Relaxed point defects in BaAlBO4 (Cm)

Each is one defect in a periodic cell, named by the atoms that it adds and removes. Nearby atoms may have rearranged, and its site needn't be the most stable one. Unless it was free, the lattice is the bulk crystal's, which may come from another functional.

N in place of one O atom (Al8B8Ba8NO31, charge -1), loosely relaxed in r2SCAN:
56
Lattice="-5.7348 0 8.2793 -8.806 -5.2038 0.0031 8.806 -5.2038 -0.0031" pbc="T T T"
Ba 4.418 -2.616 0.006
Ba -8.754 -5.158 0.072
Ba -4.518 -2.673 0.091
O -0.171 -7.799 0.976
B 1.347 -7.759 0.986
O -4.472 -5.281 1.019
B -3.015 -5.248 0.974
O 4.256 -5.222 1.042
B 5.738 -5.215 0.983
O -0.114 -2.579 1.003
B 1.369 -2.608 0.954
O -6.879 -6.625 1.594
O -2.494 -4.025 1.636
N -6.834 -3.731 1.576
O -2.543 -1.223 1.647
O -2.547 -9.226 1.704
O 1.736 -6.485 1.711
O -2.488 -6.419 1.698
O 1.878 -3.781 1.673
Al -1.541 -7.832 2.032
Al -5.949 -5.183 1.975
Al 2.826 -5.185 2.037
Al -1.546 -2.609 1.987
O -1.09 -7.867 3.72
O -5.497 -5.324 3.669
O 3.307 -5.156 3.711
O -1.092 -2.601 3.671
Ba -7.259 -7.798 4.123
Ba -2.867 -5.208 4.13
Ba -7.236 -2.623 4.054
Ba -11.673 -5.2 4.165
B -1.511 -7.818 5.137
O -7.409 -5.155 5.128
B -5.925 -5.233 5.065
B 2.915 -5.199 5.139
B -1.49 -2.611 5.093
O -2.998 -7.785 5.157
O 1.444 -5.2 5.206
O -2.966 -2.607 5.151
O -5.334 -4.035 5.714
O -5.34 -9.217 5.839
O -9.764 -6.618 5.782
O -0.976 -6.617 5.798
O -5.479 -6.436 5.772
O -0.963 -3.816 5.763
O -5.339 -1.205 5.78
O -9.84 -3.825 5.853
Al -4.406 -2.625 6.131
Al -4.429 -7.766 6.158
Al -8.812 -5.204 6.16
Al -0.004 -5.22 6.169
O -4.007 -7.518 7.81
O -8.332 -5.276 7.832
O -3.962 -2.685 7.808
O 0.415 -5.155 7.855
Ba -5.7 -5.229 8.261

N in place of one O atom (Al8B8Ba8NO31, charge +1, atomic moments summing to 1.5 μB), loosely relaxed in r2SCAN:
56
Lattice="-5.7348 0 8.2793 -8.806 -5.2038 0.0031 8.806 -5.2038 -0.0031" pbc="T T T"
B 1.356 -2.627 0.942
O -0.135 -7.797 0.977
B 1.339 -7.782 0.951
B -2.928 -5.205 0.995
O 4.261 -5.199 1.023
B 5.742 -5.2 0.969
O -0.116 -2.575 0.992
N -4.439 -5.178 1.24
O -2.534 -9.202 1.633
O -6.899 -6.619 1.588
O -2.45 -3.996 1.637
O -6.957 -3.789 1.637
O -2.533 -1.197 1.636
O 1.86 -6.6 1.654
O -2.471 -6.399 1.676
O 1.856 -3.806 1.666
Al -1.53 -7.838 2.013
Al 2.832 -5.204 2.02
Al -1.523 -2.558 2.011
Al -6.12 -5.195 2.095
O -1.084 -7.877 3.687
O -5.559 -5.215 3.709
O 3.298 -5.211 3.69
O -1.08 -2.539 3.685
Ba 5.927 -5.201 4.145
Ba 1.549 -7.778 4.173
Ba -2.888 -5.205 4.188
Ba 1.555 -2.626 4.161
B -1.502 -7.821 5.095
B -5.926 -5.207 5.145
B 2.923 -5.203 5.109
O -2.984 -2.63 5.133
B -1.511 -2.588 5.089
O -2.974 -7.78 5.151
O -7.394 -5.215 5.212
O 1.449 -5.198 5.189
O -0.951 -6.604 5.74
O -0.961 -3.8 5.745
O -5.348 -9.206 5.78
O -9.825 -6.606 5.818
O -5.368 -6.398 5.796
O -5.388 -4.002 5.783
O -9.804 -3.797 5.826
O -5.349 -1.196 5.792
Al -4.4 -7.8 6.149
Al -8.851 -5.21 6.15
Al -0.003 -5.199 6.125
Al -4.405 -2.611 6.14
O -3.947 -7.78 7.829
O -8.446 -5.232 7.848
O 0.384 -5.202 7.82
O -3.948 -2.678 7.818
Ba -1.321 -7.716 8.228
Ba 3.04 -5.196 8.228
Ba -1.324 -2.674 8.23
Ba -5.703 -5.193 8.256

N in place of one O atom (Al8B8Ba8NO31, atomic moments summing to 0.7 μB), relaxed in r2SCAN:
56
Lattice="-5.7348 0 8.2793 -8.806 -5.2038 0.0031 8.806 -5.2038 -0.0031" pbc="T T T"
Ba 4.394 -2.667 0.002
Ba -4.378 -2.638 0.003
Ba -0.02 -0.023 0.018
B 1.335 -7.7 0.947
O -0.142 -7.829 0.973
O -4.507 -5.315 1.005
B -3.035 -5.253 0.963
B 5.747 -5.257 0.988
O -0.121 -2.637 1.041
B 1.357 -2.569 0.983
O 4.27 -5.281 1.06
N -6.779 -3.718 1.471
O -2.538 -9.233 1.629
O -2.545 -4.027 1.636
O 1.958 -3.749 1.606
O -6.976 -6.58 1.713
O 1.715 -6.488 1.726
O -2.485 -6.425 1.664
O -2.502 -1.227 1.694
Al -1.546 -7.846 1.999
Al -5.922 -5.223 2.002
Al 2.83 -5.183 2.029
Al -1.554 -2.647 2.026
O -1.088 -7.933 3.676
O -5.511 -5.123 3.684
O 3.286 -5.111 3.707
O -1.105 -2.724 3.702
Ba 1.55 -7.758 4.147
Ba -2.866 -5.206 4.135
Ba -7.28 -7.794 4.153
Ba -2.878 -0.015 4.15
B -1.498 -7.86 5.092
O -2.975 -7.783 5.145
B -5.913 -5.165 5.099
B 2.906 -5.161 5.13
B -1.502 -2.655 5.12
O -7.388 -5.158 5.159
O 1.433 -5.16 5.208
O -2.974 -2.587 5.181
O -0.898 -6.675 5.732
O -5.384 -6.386 5.731
O -5.346 -9.19 5.849
O -9.707 -6.676 5.766
O -5.373 -3.982 5.81
O -9.85 -3.868 5.812
O -1.037 -3.871 5.828
O -5.37 -1.182 5.755
Al -4.401 -7.76 6.143
Al -8.818 -5.232 6.149
Al -0.016 -5.24 6.163
Al -4.41 -2.574 6.158
O -3.95 -7.56 7.819
O 0.399 -5.293 7.847
O -8.362 -5.239 7.826
O -3.985 -2.488 7.84
Ba -5.742 -5.187 8.278

As in place of one O atom (Al8AsB8Ba8O31, charge -1), loosely relaxed in r2SCAN:
56
Lattice="-5.7348 0 8.2793 -8.806 -5.2038 0.0031 8.806 -5.2038 -0.0031" pbc="T T T"
Ba 4.36 -7.519 0.02
Ba 8.744 -5.187 0.03
B -3.043 -5.182 0.714
O -0.279 -2.761 0.938
O -0.253 -7.589 0.969
B 1.19 -2.648 1.047
B 1.209 -7.727 1.078
B 5.763 -5.184 1.16
O 4.281 -5.16 1.277
O -2.76 -6.396 1.508
O -2.767 -3.993 1.547
O -2.461 -9.202 1.789
O -7.33 -6.617 1.811
O 1.854 -6.603 1.824
O -7.329 -3.774 1.824
O 1.798 -3.799 1.776
O -2.506 -1.189 1.801
Al -6.264 -5.197 1.938
Al -1.648 -7.673 1.989
Al -1.653 -2.702 1.991
Al 2.789 -5.175 2.167
O -5.495 -5.204 3.518
O -1.197 -7.429 3.65
O -1.163 -2.909 3.646
O 3.299 -5.111 3.812
Ba -2.871 -5.219 4.058
Ba -7.236 -7.812 4.238
Ba -11.65 -5.22 4.343
Ba -7.274 -2.606 4.267
B -5.769 -5.207 4.983
B -1.366 -7.793 5.076
B -1.401 -2.709 5.086
O -7.195 -5.237 5.181
B 2.976 -5.169 5.227
O -9.492 -3.875 5.343
O -2.832 -2.514 5.327
O -2.79 -7.859 5.388
O 1.525 -5.166 5.381
O -9.411 -6.769 5.583
O -5.114 -6.393 5.61
O -5.17 -3.992 5.613
O -0.978 -3.94 5.799
O -5.273 -1.19 5.836
O -5.262 -9.192 5.91
O -0.708 -6.749 5.88
Al -8.697 -5.245 6.1
Al -4.29 -7.801 6.243
Al -4.321 -2.586 6.211
Al 0.052 -5.248 6.25
O -8.053 -5.153 7.732
O -4.041 -2.732 7.926
O -4.026 -7.629 7.957
O 0.346 -5.195 7.972
Ba -5.541 -5.191 8.108
As -10.893 -5.21 8.19
Ba -1.357 -2.859 8.21

As in place of one O atom (Al8AsB8Ba8O31, charge +1), loosely relaxed in r2SCAN:
56
Lattice="-5.7348 0 8.2793 -8.806 -5.2038 0.0031 8.806 -5.2038 -0.0031" pbc="T T T"
Ba 4.349 -2.721 0.028
Ba -0.168 -0.165 0.033
B 1.414 -7.818 0.825
B -2.613 -5.028 0.936
O -0.032 -7.827 1.035
B 5.751 -5.09 1.112
O -6.882 -4.051 1.121
B 1.213 -2.877 1.118
O -0.253 -2.801 1.071
O 4.291 -5.094 1.288
O -2.454 -6.303 1.447
O 2.124 -6.895 1.698
O -2.453 -1.11 1.675
O -2.466 -9.106 1.765
O 1.652 -4.091 1.845
O -2.675 -3.949 1.802
O -7.079 -6.9 1.859
Al -6.142 -5.456 1.932
Al -1.471 -7.7 2.007
Al -1.597 -2.551 2.125
Al 2.813 -5.347 2.159
O -5.601 -5.083 3.517
O -1.036 -7.379 3.649
O 3.257 -5.463 3.826
O -1.166 -2.366 3.791
Ba -2.921 -5.168 4.242
Ba -7.194 -2.639 4.172
Ba -11.724 -5.217 4.253
Ba 1.498 -2.73 4.307
B -1.415 -7.658 5.047
B -5.839 -5.252 4.997
O -2.862 -7.895 5.107
B 2.915 -5.33 5.238
B -1.467 -2.473 5.228
O -7.272 -5.28 5.263
O 1.453 -5.269 5.366
O -2.903 -2.584 5.405
O -5.214 -6.491 5.465
O -9.444 -3.594 5.563
O -5.194 -4.102 5.677
O -5.287 -9.3 5.806
O -0.787 -3.642 5.786
O -1.106 -6.446 5.866
O -9.773 -6.448 5.97
O -5.431 -1.332 5.968
Al -4.318 -7.876 6.053
Al -8.738 -5.053 6.169
Al -0.029 -5.135 6.218
Al -4.379 -2.667 6.299
O -3.993 -7.504 7.727
As -11.476 -5.036 7.882
O 0.269 -5.047 7.93
O -8.262 -4.808 7.865
O -4.051 -2.996 7.991
Ba -5.564 -5.306 8.071
Ba -1.244 -7.533 8.261

As in place of one O atom (Al8AsB8Ba8O31, charge +3), loosely relaxed in r2SCAN:
56
Lattice="-5.7348 0 8.2793 -8.806 -5.2038 0.0031 8.806 -5.2038 -0.0031" pbc="T T T"
Ba -0.301 -5.162 0.029
B 1.184 -7.526 0.747
B -3.079 -5.175 0.848
B 1.149 -2.801 0.845
O -0.135 -7.871 0.926
O 4.178 -5.155 0.923
B 5.67 -5.211 0.994
O -0.188 -2.48 0.987
O -4.552 -5.135 1.055
O -2.475 -6.399 1.441
O -2.435 -3.995 1.439
O -2.625 -9.191 1.638
O 1.824 -6.678 1.619
O 1.694 -3.846 1.579
O -2.723 -1.213 1.739
Al -1.602 -7.841 1.938
Al 2.782 -5.199 1.922
Al -1.635 -2.532 1.993
O -6.929 -6.399 2.192
Al -5.67 -5.198 2.333
As -8.081 -5.056 2.917
O -1.066 -7.76 3.584
O 3.113 -5.191 3.613
O -1.158 -2.689 3.65
Ba -2.359 -5.182 3.926
O -5.02 -5.021 3.915
Ba 5.881 -5.179 4.101
Ba 1.586 -7.581 4.309
Ba 1.504 -2.782 4.277
O -7.704 -5.205 4.71
B -1.446 -7.747 5.021
B 3.067 -5.171 5.076
B -1.475 -2.663 5.096
O -2.881 -7.51 5.163
B -5.356 -5.115 5.247
O -2.884 -2.944 5.31
O 1.674 -5.198 5.509
O -5.115 -9.16 5.61
O -5.062 -1.16 5.628
O -9.932 -6.599 5.71
O -0.691 -6.631 5.663
O -9.897 -3.779 5.685
O -0.664 -3.743 5.746
O -5.369 -6.335 5.897
Al -8.985 -5.198 5.985
O -5.445 -3.948 5.991
Al -4.292 -7.733 6.1
Al 0.103 -5.208 6.23
Al -4.298 -2.6 6.194
O -8.536 -5.185 7.662
O -3.955 -7.906 7.844
O 0.43 -5.309 7.909
O -3.994 -2.407 7.931
Ba 3.056 -5.203 8.03
Ba -1.255 -7.752 8.147
Ba -1.314 -2.6 8.189

As in place of one O atom (Al8AsB8Ba8O31, atomic moments summing to 0.6 μB), loosely relaxed in r2SCAN:
56
Lattice="-5.7348 0 8.2793 -8.806 -5.2038 0.0031 8.806 -5.2038 -0.0031" pbc="T T T"
Ba 8.703 -5.189 0.012
O -0.267 -7.596 0.937
B -2.69 -5.197 0.907
O -0.259 -2.794 0.947
B 1.214 -2.646 1.027
B 1.205 -7.695 1.068
B 5.734 -5.221 1.108
O 4.254 -5.238 1.199
O -2.719 -6.404 1.587
O -2.521 -9.211 1.743
O -2.704 -4.025 1.651
O 1.862 -3.776 1.723
O -7.303 -6.614 1.783
O 1.786 -6.56 1.823
O -7.292 -3.728 1.813
O -2.513 -1.217 1.762
Al -6.297 -5.174 1.917
Al -1.614 -7.748 2.008
Al -1.593 -2.669 2.039
Al 2.791 -5.181 2.147
O -5.537 -5.201 3.505
O -1.178 -7.551 3.665
O -1.107 -2.856 3.685
O 3.31 -5.082 3.789
Ba -7.201 -7.791 4.219
Ba -2.87 -5.243 4.187
Ba -11.656 -5.202 4.298
Ba -7.27 -2.602 4.272
B -5.75 -5.195 4.991
B -1.382 -7.822 5.105
B -1.387 -2.683 5.121
B 2.939 -5.155 5.198
O -7.16 -5.22 5.297
O 1.476 -5.168 5.309
O -2.818 -2.453 5.31
O -2.811 -7.912 5.376
O -9.479 -3.854 5.493
O -5.067 -6.382 5.588
O -5.109 -3.982 5.58
O -9.368 -6.788 5.67
O -1.035 -3.931 5.837
O -5.327 -1.184 5.806
O -5.351 -9.164 5.903
O -0.805 -6.706 5.869
Al -4.305 -7.828 6.241
Al -8.69 -5.256 6.163
Al 0.027 -5.238 6.22
Al -4.314 -2.537 6.178
O -8.124 -5.143 7.848
As -11.316 -5.235 7.862
O 0.323 -5.221 7.937
O -4.029 -2.688 7.897
O -3.999 -7.592 7.952
Ba -5.456 -5.179 8.051
Ba -1.339 -2.822 8.238
Ba -1.325 -7.638 8.273

As in place of one O atom (Al8AsB8Ba8O31, charge +2, atomic moments summing to 0.6 μB), loosely relaxed in r2SCAN:
56
Lattice="-5.7348 0 8.2793 -8.806 -5.2038 0.0031 8.806 -5.2038 -0.0031" pbc="T T T"
B 1.249 -7.545 0.788
B -3.042 -5.061 0.862
B 1.467 -2.786 0.949
O -0.079 -7.763 1.041
B 5.745 -5.074 1.012
O 4.271 -5.128 1.102
O 0.051 -2.352 1.057
O -4.5 -4.979 1.165
O -2.442 -6.283 1.424
O -2.336 -3.88 1.422
O -6.385 -7.036 1.542
O -2.472 -1.093 1.584
O -2.553 -9.081 1.715
O 2.06 -6.859 1.653
O 1.612 -4.074 1.698
Al -1.457 -2.45 1.946
Al -1.576 -7.69 1.995
Al 2.824 -5.282 2.017
Al -5.792 -5.545 2.174
As -8.176 -5.018 3.05
O -1.106 -2.583 3.632
O -1.146 -7.456 3.652
O 3.176 -5.386 3.712
O -5.228 -5.624 3.819
Ba -2.599 -5.081 3.917
Ba 5.881 -5.158 4.085
Ba 1.524 -2.783 4.14
Ba 1.478 -7.564 4.329
O -7.632 -5.182 4.809
B -1.529 -2.554 5.034
B -1.521 -7.62 5.076
B -5.565 -5.354 5.134
O -2.991 -2.68 5.086
O -2.967 -7.478 5.217
B 3.007 -5.246 5.158
O 1.564 -5.12 5.442
O -9.887 -3.699 5.623
O -5.109 -9.264 5.659
O -9.946 -6.524 5.718
O -5.408 -4.071 5.665
O -0.868 -3.699 5.705
O -0.814 -6.549 5.822
O -5.294 -1.253 5.864
O -5.544 -6.457 6.008
Al -9.004 -5.123 6.005
Al -4.374 -7.782 6.141
Al -4.358 -2.706 6.133
Al 0.009 -5.087 6.212
O -8.563 -5.052 7.671
O -3.956 -2.98 7.801
O -3.982 -7.977 7.863
O 0.375 -4.974 7.884
Ba 2.969 -5.165 8.145
Ba -10.072 -7.754 8.183
Ba -1.27 -7.694 8.249
Ba -5.941 -5.003 8.258

Pd in place of one Al atom (Al7B8Ba8O32Pd, charge -1), relaxed in r2SCAN:
56
Lattice="-5.7348 0 8.2793 -8.806 -5.2038 0.0031 8.806 -5.2038 -0.0031" pbc="T T T"
Ba 0.028 -10.242 0.116
Ba -4.585 -2.69 0.149
O -6.742 -6.512 0.737
B -3.014 -5.333 0.855
O -4.454 -5.215 0.873
B 1.436 -2.611 0.879
O -0.184 -7.698 1.043
B 1.291 -7.571 0.952
B 5.76 -5.289 1.088
O 4.299 -5.156 1.198
O -0.01 -2.478 1.206
O -2.329 -4.125 1.391
O -6.844 -3.466 1.528
O -2.601 -6.503 1.653
O 1.702 -6.284 1.66
O -2.366 -9.356 1.768
O -2.625 -1.34 1.779
O 2.12 -3.456 1.892
Al -1.545 -2.688 1.99
Al -1.574 -7.839 2.061
Al 2.835 -5.046 2.11
Pd -5.956 -5.566 2.274
O -1.11 -7.734 3.738
O -1.254 -2.968 3.686
O 3.218 -5.215 3.81
O -5.304 -4.528 3.811
Ba 1.564 -7.75 4
Ba -2.844 -5.284 4.055
Ba -2.946 -0.083 4.235
Ba 1.388 -2.724 4.306
O -7.419 -5.257 4.876
B -5.934 -5.01 5.046
B -1.546 -2.748 5.115
O -3.004 -7.892 5.182
B -1.521 -7.839 5.156
B 2.902 -5.202 5.252
O -3.006 -2.74 5.314
O 1.446 -5.319 5.384
O -5.327 -6.271 5.54
O -9.766 -6.66 5.556
O -9.782 -3.858 5.786
O -5.459 -9.107 5.865
O -1.058 -6.655 5.895
O -0.898 -3.842 5.876
O -5.18 -1.103 5.935
Al -8.799 -5.271 6.015
O -5.766 -3.873 5.95
Al -4.461 -7.679 6.107
Al -4.492 -2.689 6.227
Al -0.038 -5.31 6.292
O -8.357 -5.523 7.688
O -4.108 -7.409 7.78
O -4.091 -3.224 7.842
O 0.403 -5.33 7.962
Ba -5.822 -5.167 8.264
Ba -1.413 -2.58 8.272

Pd in place of one Al atom (Al7B8Ba8O32Pd, charge +1, atomic moments summing to 1.8 μB), relaxed in r2SCAN:
56
Lattice="-5.7348 0 8.2793 -8.806 -5.2038 0.0031 8.806 -5.2038 -0.0031" pbc="T T T"
Ba -0.026 -5.221 0.002
O -4.581 -5.063 0.809
B 1.283 -7.804 0.915
O -0.194 -7.718 0.903
B -3.056 -5.093 0.92
B 5.716 -5.15 0.996
O 4.237 -5.146 1.012
O -0.271 -2.751 0.956
B 1.189 -2.668 1.015
O -2.584 -6.341 1.5
O 1.889 -6.657 1.599
O -2.574 -9.143 1.662
O -2.651 -3.952 1.715
O -7.325 -3.876 1.701
O 1.818 -3.803 1.694
O -2.556 -1.142 1.687
Al -1.611 -7.729 1.943
O -7.49 -6.604 1.869
Al 2.815 -5.22 2.002
Al -1.635 -2.571 2.033
Pd -6.027 -5.284 2.103
O -1.145 -7.559 3.602
O 3.272 -5.338 3.668
O -1.144 -2.61 3.69
O -5.267 -5.837 3.794
Ba 1.493 -7.756 4.14
Ba -2.859 -10.373 4.161
Ba -2.725 -5.134 4.152
Ba 1.519 -2.66 4.259
B -1.456 -7.725 5.035
B 2.955 -5.297 5.097
B -1.416 -2.541 5.131
O -2.91 -7.772 5.219
B -5.768 -5.36 5.204
O -7.192 -5.111 5.174
O 1.496 -5.178 5.254
O -2.855 -2.473 5.359
O -9.624 -3.744 5.557
O -5.174 -9.355 5.736
O -9.559 -6.571 5.734
O -5.023 -4.185 5.666
O -0.904 -6.563 5.764
O -0.864 -3.749 5.785
O -5.421 -1.347 5.763
O -5.437 -6.544 5.983
Al -8.702 -5.114 6.077
Al -4.345 -7.899 6.176
Al 0.037 -5.172 6.175
Al -4.355 -2.643 6.194
O -8.387 -4.952 7.792
O -3.926 -7.97 7.863
O 0.394 -5.181 7.864
O -4.031 -2.514 7.931
Ba -1.301 -7.707 8.191
Ba 3 -5.245 8.215
Ba -1.357 -2.587 8.219

Pd in place of one Al atom (Al7B8Ba8O32Pd, charge +3), loosely relaxed in r2SCAN:
56
Lattice="-5.7348 0 8.2793 -8.806 -5.2038 0.0031 8.806 -5.2038 -0.0031" pbc="T T T"
Ba 0.126 -5.099 0.057
O -0.398 -7.589 0.847
B 1.059 -7.735 0.94
B 5.706 -5.3 0.936
B 1.422 -2.688 0.918
O 4.242 -5.372 1.017
B -2.633 -5.276 1.004
O -0.003 -2.55 1.06
O -2.504 -1.347 1.451
O -2.809 -6.499 1.611
O 1.959 -3.85 1.616
O -2.565 -9.327 1.679
O -6.853 -6.706 1.726
O 1.703 -6.639 1.659
O -1.992 -4.262 1.697
O 1.048 -8.988 1.809
Al -1.703 -7.856 2.001
Al 2.836 -5.33 2.018
Pd -6.292 -4.958 1.965
Al -1.461 -2.596 2.021
O -4.419 -4.552 2.216
O -5.158 -3.378 2.471
O -1.224 -7.721 3.644
O 3.281 -5.287 3.678
O -1.074 -2.374 3.68
Ba -2.869 -0.079 4.103
Ba 1.512 -2.773 4.172
Ba 1.433 -7.787 4.252
Ba -2.821 -5.317 4.272
B -1.458 -7.858 5.085
B 2.928 -5.283 5.087
O -2.933 -2.688 5.135
B -1.473 -2.592 5.073
O 1.462 -5.286 5.206
O -2.882 -7.97 5.353
O -7.254 -5.382 5.392
B -5.895 -5.306 5.509
O -5.155 -6.454 5.602
O -9.554 -3.827 5.626
O -0.886 -3.833 5.6
O -5.279 -4.093 5.67
O -5.367 -9.271 5.756
O -0.929 -6.649 5.765
O -5.343 -1.272 5.774
O -9.793 -6.657 5.893
Al -0.005 -5.229 6.105
Al -4.348 -2.63 6.102
Al -4.374 -7.944 6.191
Al -8.831 -5.27 6.189
O 0.313 -5.12 7.795
O -3.952 -2.691 7.801
O -4.09 -7.939 7.916
O -8.602 -5.112 7.937
Ba 2.88 -5.255 8.141
Ba -1.359 -7.834 8.158
Ba -1.331 -2.811 8.2

Pd in place of one Al atom (Al7B8Ba8O32Pd, charge -3), loosely relaxed in r2SCAN:
56
Lattice="-5.7348 0 8.2793 -8.806 -5.2038 0.0031 8.806 -5.2038 -0.0031" pbc="T T T"
Ba -8.634 -5.169 0.067
Ba -4.557 -2.786 0.12
Ba 4.256 -2.6 0.095
O -4.416 -5.325 0.467
B -3.029 -5.25 0.733
O -0.344 -2.894 0.844
B 1.357 -7.758 0.927
O -0.137 -7.824 1.004
B 5.762 -5.268 0.994
O 4.278 -5.225 1.018
B 1.094 -2.595 1.015
O -2.473 -6.448 1.479
O 1.844 -3.787 1.544
O -6.838 -3.676 1.465
O -2.683 -4.067 1.601
O -2.499 -9.28 1.715
O 1.84 -6.515 1.652
O -2.595 -1.27 1.737
O 1.162 -1.481 1.884
Al -1.565 -7.833 1.978
Al 2.832 -5.133 1.988
Al -1.646 -2.717 1.973
Pd -5.718 -5.854 2.336
O -1.084 -7.736 3.657
O 3.285 -5.079 3.661
O -1.225 -2.828 3.674
Ba -2.858 -5.274 3.997
O -5.206 -4.485 3.953
Ba -7.158 -2.693 3.966
Ba -7.266 -7.699 4.146
Ba -2.859 -0.093 4.192
O -2.947 -7.88 5.144
B -1.465 -7.836 5.091
O -7.276 -5.143 5.073
B 2.928 -5.134 5.095
B -1.442 -2.714 5.145
O 1.483 -5.315 5.225
B -5.781 -4.937 5.172
O -2.896 -2.639 5.4
O -9.582 -6.673 5.651
O -5.199 -6.217 5.681
O -9.764 -3.887 5.681
O -5.133 -1.043 5.705
O -5.436 -9.079 5.765
O -0.954 -6.686 5.846
O -0.886 -3.877 5.832
Al -4.407 -7.704 6.064
Al -8.703 -5.208 6.076
Al 0.045 -5.3 6.209
O -5.534 -3.838 6.154
Al -4.411 -2.524 6.258
O -4.045 -7.58 7.749
O -8.097 -5.142 7.692
O 0.502 -5.287 7.892
O -4.064 -2.292 7.944
Ba -5.662 -5.305 8.274

Pd in place of one Al atom (Al7B8Ba8O32Pd, charge -2, atomic moments summing to 0.9 μB), loosely relaxed in r2SCAN:
56
Lattice="-5.7348 0 8.2793 -8.806 -5.2038 0.0031 8.806 -5.2038 -0.0031" pbc="T T T"
Ba -4.477 -7.762 0.024
Ba -0.058 -5.168 0.014
Ba 0.1 -10.269 0.15
Ba -4.577 -2.706 0.17
O -6.727 -6.586 0.749
B -2.999 -5.322 0.816
O -4.402 -5.189 0.81
B 1.442 -2.655 0.835
B 1.324 -7.591 0.953
O -0.157 -7.718 1.067
B 5.774 -5.281 1.069
O -0.024 -2.5 1.113
O 4.313 -5.16 1.203
O -2.306 -4.118 1.384
O -6.816 -3.493 1.488
O -2.567 -6.494 1.646
O 1.738 -6.326 1.677
O -2.364 -9.346 1.754
O -2.593 -1.326 1.762
O 2.035 -3.549 1.86
Al -1.523 -2.685 1.966
Al -1.563 -7.838 2.06
Al 2.843 -5.068 2.11
Pd -5.933 -5.659 2.34
O -1.121 -7.792 3.749
O -1.218 -2.926 3.67
O 3.239 -5.206 3.811
O -5.344 -4.543 3.904
Ba 1.56 -7.798 3.973
Ba -2.91 -5.268 4.008
Ba 1.445 -2.618 4.242
Ba -2.942 -0.065 4.221
O -7.466 -5.216 4.953
B -5.985 -4.97 5.121
B -1.554 -2.742 5.1
O -3.04 -7.848 5.17
B -1.549 -7.834 5.167
O -3.032 -2.736 5.244
B 2.895 -5.185 5.252
O 1.444 -5.331 5.359
O -9.806 -6.651 5.581
O -5.38 -6.228 5.661
O -9.858 -3.864 5.835
O -5.486 -9.081 5.864
O -1.058 -6.651 5.878
O -0.933 -3.841 5.865
O -5.156 -1.07 5.947
O -5.84 -3.805 6.013
Al -4.489 -7.653 6.12
Al -8.835 -5.263 6.054
Al -4.497 -2.684 6.214
Al -0.041 -5.294 6.27
O -8.286 -5.544 7.677
O -4.093 -7.407 7.782
O -4.038 -3.27 7.795
O 0.412 -5.312 7.943

Pd in place of one Al atom (Al7B8Ba8O32Pd, atomic moments summing to 0.9 μB), loosely relaxed in r2SCAN:
56
Lattice="-5.7348 0 8.2793 -8.806 -5.2038 0.0031 8.806 -5.2038 -0.0031" pbc="T T T"
Ba -0.057 -5.183 0.024
B 1.213 -7.822 0.924
O -0.262 -7.664 0.862
O -4.621 -5.105 0.879
B -3.121 -5.098 0.935
O 4.227 -5.163 0.96
B 5.71 -5.156 0.993
O -0.272 -2.71 0.956
B 1.203 -2.612 1.008
O -2.602 -6.324 1.535
O 1.841 -6.628 1.565
O -2.622 -9.135 1.677
O -2.671 -3.929 1.69
O -7.398 -3.829 1.716
O 1.827 -3.793 1.652
O -2.585 -1.137 1.728
O -7.409 -6.584 1.824
Al -1.639 -7.724 1.933
Al 2.803 -5.219 1.959
Al -1.638 -2.564 2.027
Pd -6.019 -5.096 2.341
O -1.183 -7.559 3.604
O 3.26 -5.33 3.63
O -1.129 -2.665 3.682
O -5.155 -6.009 3.87
Ba 1.467 -7.728 4.125
Ba -2.71 -5.148 4.124
Ba -2.861 -10.353 4.178
Ba 1.551 -2.645 4.19
B -1.435 -7.722 5.053
B 2.967 -5.295 5.069
O -7.159 -5.134 5.093
B -1.402 -2.556 5.126
B -5.706 -5.439 5.173
O -2.876 -7.763 5.307
O 1.514 -5.153 5.255
O -2.847 -2.471 5.336
O -9.584 -3.75 5.536
O -4.986 -4.226 5.646
O -5.122 -9.373 5.692
O -9.552 -6.567 5.694
O -5.407 -1.361 5.708
O -0.843 -6.568 5.764
O -0.864 -3.746 5.82
Al -8.663 -5.131 6.05
O -5.483 -6.564 6.076
Al -4.359 -7.898 6.195
Al 0.066 -5.156 6.201
Al -4.354 -2.666 6.159
O -8.429 -4.984 7.784
O -3.961 -8.032 7.878
O 0.45 -5.202 7.885
O -4.054 -2.51 7.889
Ba -1.351 -7.761 8.2
Ba -5.716 -0.035 8.225
Ba -10.215 -7.727 8.263

Pd in place of one Al atom (Al7B8Ba8O32Pd, charge +2, atomic moments summing to 1 μB), loosely relaxed in r2SCAN:
56
Lattice="-5.7348 0 8.2793 -8.806 -5.2038 0.0031 8.806 -5.2038 -0.0031" pbc="T T T"
Ba 0.125 -5.071 0.073
O -0.453 -7.505 0.817
B 5.71 -5.298 0.923
B 1.446 -2.646 0.926
B 0.984 -7.772 0.955
O 4.239 -5.375 0.983
B -2.663 -5.258 1.057
O 0.013 -2.517 1.08
O -2.508 -1.346 1.458
O 1.697 -6.663 1.639
O 1.948 -3.876 1.588
O -2.586 -9.318 1.684
O -6.705 -6.73 1.655
O -2.838 -6.489 1.659
O -1.933 -4.275 1.711
O 0.956 -9.011 1.818
Pd -6.253 -4.886 1.932
Al -1.706 -7.844 1.993
Al 2.824 -5.351 1.988
Al -1.444 -2.591 2.021
O -4.349 -4.565 2.279
O -5.088 -3.357 2.469
O 3.29 -5.303 3.646
O -1.25 -7.722 3.654
O -1.063 -2.357 3.691
Ba 1.543 -2.742 4.089
Ba -2.859 -0.077 4.092
Ba 1.439 -7.821 4.202
Ba -2.816 -5.326 4.293
B -1.446 -7.861 5.102
B 2.916 -5.289 5.052
O -2.936 -2.681 5.125
B -1.472 -2.588 5.084
O 1.45 -5.279 5.152
O -2.866 -7.988 5.408
O -7.251 -5.416 5.471
B -5.891 -5.322 5.522
O -5.135 -6.463 5.578
O -5.281 -4.102 5.649
O -9.53 -3.832 5.621
O -0.892 -3.829 5.613
O -5.372 -9.276 5.713
O -5.362 -1.279 5.747
O -0.91 -6.653 5.776
O -9.813 -6.65 5.917
Al 0.011 -5.221 6.103
Al -4.361 -2.634 6.083
Al -4.388 -7.958 6.195
Al -8.838 -5.273 6.234
O 0.346 -5.115 7.792
O -3.977 -2.704 7.775
O -4.147 -7.993 7.919
O -8.663 -5.098 7.985
Ba -1.41 -7.851 8.179
Ba 2.92 -5.264 8.154
Ba -1.367 -2.776 8.255
